Relaxed structures: Fm-3m PtIn2(111) on P63/m Si3N4(0001)

3 cells of PtIn2(111) on 1 of Si3N4(0001), with [1-21] along [11-20]; the film is strained by −2.9% and −2.9% in the plane and +3.9% along its normal. The learned potential PET-MAD placed the film on the substrate, for up to three pairs of terminations. DFT then relaxed up to 6 Å on each side of the interface, with the rest of the substrate held and the rest of the film rigid, and the same atoms of each slab alone.

The interface (24 In, 52 N, 12 Pt and 39 Si atoms), relaxed in r2SCAN+rVV10:
127
Lattice="7.5971 0 0 -3.7985 6.5793 0 0 0 46.08" pbc="T T F"
N -0.004 4.39 6.663
N 5.223 0.261 6.856
N 1.411 1.934 6.863
N 4.756 4.396 6.86
Si 0.042 2.711 7.129
Si -1.481 5.187 7.132
Si 1.431 5.266 7.127
Si 5.189 1.178 8.261
Si 2.226 1.498 8.262
N 3.799 2.194 8.319
Si 3.978 3.906 8.263
N -1.04 2.274 8.359
N 2.345 4.546 8.36
N -1.315 6.343 8.361
N 5.251 0.237 9.782
N 1.377 1.915 9.782
Si -0.185 2.654 9.833
N -0.002 4.386 9.78
N 4.764 4.431 9.783
Si 1.59 5.095 9.835
Si -1.41 5.412 9.836
Si 5.178 1.157 11.245
Si 2.211 1.518 11.244
N 3.799 2.193 11.249
Si 4.006 3.905 11.245
N -1.023 2.185 11.258
N 2.416 4.599 11.258
N -1.394 6.373 11.259
N 5.205 0.201 12.701
N 1.37 1.972 12.701
Si -0.215 2.672 12.701
N 0 4.386 12.701
N 4.821 4.407 12.701
Si 1.592 5.057 12.701
Si -1.377 5.43 12.701
Si 5.176 1.149 14.152
Si 2.206 1.522 14.152
N -1.022 2.172 14.152
N 3.799 2.193 14.152
Si 4.014 3.907 14.152
N 2.428 4.608 14.152
N -1.406 6.378 14.152
N 5.205 0.201 15.603
N 1.37 1.972 15.603
Si -0.215 2.672 15.603
N 0 4.386 15.603
N 4.821 4.407 15.603
Si 1.592 5.057 15.603
Si -1.377 5.43 15.603
Si 5.176 1.149 17.055
Si 2.206 1.522 17.055
N -1.022 2.172 17.055
N 3.799 2.193 17.055
Si 4.014 3.907 17.055
N 2.428 4.608 17.055
N -1.406 6.378 17.055
N 5.205 0.201 18.506
N 1.37 1.972 18.506
Si -0.215 2.672 18.506
N 0 4.386 18.506
N 4.821 4.407 18.506
Si 1.592 5.057 18.506
Si -1.377 5.43 18.506
Si 5.181 1.151 19.958
Si 2.204 1.517 19.958
N -1.02 2.178 19.958
N 3.798 2.193 19.985
Si 4.01 3.912 19.957
N 2.423 4.606 19.958
N -1.402 6.374 19.958
N 5.213 0.202 21.399
N 1.367 1.964 21.399
Si -0.218 2.671 21.417
N 0 4.386 21.435
N 4.816 4.415 21.398
Si 1.594 5.055 21.417
Si -1.376 5.433 21.417
N -1.093 2.211 22.849
N 2.431 4.527 22.849
N -1.336 6.422 22.848
Si 5.16 1.127 22.871
Si 2.195 1.548 22.87
Si 4.042 3.905 22.869
N 3.799 2.194 23.005
N 5.249 0.083 24.196
N 1.246 1.992 24.196
N 4.902 4.508 24.192
Si -0.301 2.679 24.315
N 0.001 4.386 24.332
Si 1.631 4.979 24.315
Si -1.327 5.502 24.314
In 4.941 0.439 26.203
In 1.708 2.074 26.203
In 4.739 4.048 26.192
Pt -0.936 2.301 26.801
Pt 2.269 4.613 26.798
Pt -1.336 6.231 26.794
In 3.799 6.577 27.969
In 3.8 2.201 28.209
In 0.002 4.386 28.163
In -1.233 2.176 29.795
In 2.527 4.423 29.798
In -1.296 6.558 29.786
Pt -3.797 6.578 30.843
Pt 3.796 2.192 30.889
Pt -0.004 4.385 30.901
In 5.065 0.002 31.866
In 1.267 2.195 31.866
In -2.532 4.388 31.866
In 0 0.001 33.665
In 3.799 2.194 33.665
In 0 4.388 33.665
Pt 5.066 0.003 34.682
Pt 1.268 2.196 34.682
Pt -2.531 4.389 34.682
In 2.536 0.004 35.693
In -1.262 2.197 35.693
In 2.536 4.39 35.693
In 5.067 0.004 37.467
In 1.268 2.197 37.467
In -2.53 4.39 37.467
Pt 2.535 0.006 38.513
Pt -1.263 2.199 38.513
Pt 2.535 4.392 38.513
In 0.004 0.007 39.448
In 3.802 2.2 39.448
In 0.004 4.393 39.448

The slab of P63/m Si3N4(0001) alone (52 N and 39 Si atoms), relaxed in r2SCAN+rVV10:
91
Lattice="7.5971 0 0 -3.7985 6.5793 0 0 0 32" pbc="T T F"
N -0.004 4.39 7.06
N 5.223 0.261 7.253
N 1.411 1.934 7.26
N 4.756 4.396 7.257
Si 0.042 2.711 7.526
Si -1.481 5.187 7.529
Si 1.431 5.266 7.524
Si 5.189 1.178 8.658
Si 2.226 1.498 8.659
N 3.799 2.194 8.716
Si 3.978 3.906 8.661
N -1.04 2.274 8.756
N 2.345 4.546 8.757
N -1.315 6.343 8.758
N 5.251 0.237 10.179
N 1.377 1.915 10.179
Si -0.185 2.654 10.23
N -0.002 4.386 10.177
N 4.764 4.431 10.18
Si 1.59 5.095 10.232
Si -1.41 5.412 10.233
Si 5.178 1.157 11.642
Si 2.211 1.518 11.642
N 3.799 2.193 11.646
Si 4.006 3.905 11.642
N -1.023 2.185 11.656
N 2.416 4.599 11.656
N -1.394 6.373 11.656
N 5.205 0.201 13.098
N 1.37 1.972 13.098
Si -0.215 2.672 13.098
N 0 4.386 13.098
N 4.821 4.407 13.098
Si 1.592 5.057 13.098
Si -1.377 5.43 13.098
Si 5.176 1.149 14.549
Si 2.206 1.522 14.549
N -1.022 2.172 14.549
N 3.799 2.193 14.549
Si 4.014 3.907 14.549
N 2.428 4.608 14.549
N -1.406 6.378 14.549
N 5.205 0.201 16.001
N 1.37 1.972 16.001
Si -0.215 2.672 16.001
N 0 4.386 16.001
N 4.821 4.407 16.001
Si 1.592 5.057 16.001
Si -1.377 5.43 16.001
Si 5.176 1.149 17.452
Si 2.206 1.522 17.452
N -1.022 2.172 17.452
N 3.799 2.193 17.452
Si 4.014 3.907 17.452
N 2.428 4.608 17.452
N -1.406 6.378 17.452
N 5.205 0.201 18.903
N 1.37 1.972 18.903
Si -0.215 2.672 18.903
N 0 4.386 18.903
N 4.821 4.407 18.903
Si 1.592 5.057 18.903
Si -1.377 5.43 18.903
N -1.021 2.183 20.349
N 2.419 4.603 20.349
N -1.397 6.372 20.35
Si 5.178 1.155 20.366
Si 2.21 1.518 20.365
N 3.799 2.193 20.356
Si 4.009 3.907 20.365
N 5.245 0.235 21.827
N 1.38 1.92 21.827
Si -0.183 2.656 21.779
N 0.001 4.386 21.828
N 4.772 4.424 21.827
Si 1.591 5.092 21.779
Si -1.405 5.41 21.779
Si 5.192 1.176 23.349
Si 2.222 1.495 23.348
N 3.799 2.193 23.302
N -1.029 2.26 23.253
Si 3.984 3.908 23.348
N 2.356 4.557 23.253
N -1.325 6.34 23.253
Si 0.031 2.707 24.5
Si -1.467 5.199 24.5
Si 1.44 5.251 24.501
N 5.223 0.251 24.752
N 1.406 1.931 24.751
N 4.77 4.396 24.751
N 0.001 4.386 24.965

The strained slab of Fm-3m PtIn2(111) alone (24 In and 12 Pt atoms), relaxed in r2SCAN+rVV10:
36
Lattice="7.5971 0 0 -3.7985 6.5793 0 0 0 26.88" pbc="T T F"
In 5.06 0.005 6.743
In 1.261 2.198 6.743
In 5.06 4.391 6.743
Pt 2.531 0.011 7.762
Pt -1.268 2.204 7.762
Pt 2.531 4.397 7.762
In -0.001 0.012 8.761
In 3.797 2.205 8.761
In -0.001 4.398 8.761
In 2.524 0 10.541
In 6.323 2.193 10.541
In 2.524 4.386 10.541
Pt 7.589 0 11.557
Pt 3.79 2.193 11.557
Pt -0.008 4.386 11.557
In 5.057 0.002 12.541
In 1.259 2.195 12.541
In 5.057 4.388 12.541
In 7.59 0.001 14.34
In 3.791 2.194 14.34
In -0.007 4.387 14.34
Pt 5.058 0.002 15.357
Pt 1.26 2.195 15.357
Pt 5.058 4.388 15.357
In 2.528 0.004 16.368
In 6.327 2.197 16.368
In 2.528 4.39 16.368
In 5.059 0.004 18.142
In 1.26 2.197 18.142
In 5.059 4.39 18.142
Pt 2.528 0.005 19.188
Pt 6.326 2.199 19.188
Pt 2.528 4.392 19.188
In -0.004 0.007 20.123
In 3.794 2.2 20.123
In -0.004 4.393 20.123
